Relaxed crystal structures

YIn2 (I41/amd), relaxed in r2SCAN:
{"group": "I4_1/amd", "origin": 2, "cell": {"a": 4.589, "c": 28.975}, "sites": [["Y", "8e", 0, 0.25, 0.2984], ["In", "8e", 0, 0.25, 0.1234], ["In", "8e", 0, 0.25, 0.7868]]}

YZrIn (P63/mmc), relaxed in r2SCAN:
{"group": "P6_3/mmc", "cell": {"a": 5.217, "c": 6.459}, "sites": [["Y", "2a", 0, 0, 0], ["Zr", "2d", "1/3", "2/3", 0.75], ["In", "2c", "1/3", "2/3", 0.25]]}

YTh3In2 (Fmm2), relaxed in r2SCAN:
{"group": "Fmm2", "cell": {"a": 10.724, "b": 5.975, "c": 11.419}, "sites": [["Y", "4a", 0, 0, 0.16], ["Th", "4a", 0, 0, 0.8584], ["Th", "8d", 0.3437, 0, 0.0051], ["In", "8b", 0.25, 0.25, 0.2536]]}

YZr3In2 (P4/mmm), relaxed in r2SCAN:
{"group": "P4/mmm", "cell": {"a": 3.545, "c": 11.431}, "sites": [["Y", "1a", 0, 0, 0], ["In", "2h", 0.5, 0.5, 0.1817], ["Zr", "2g", 0, 0, 0.3396], ["Zr", "1d", 0.5, 0.5, 0.5]]}
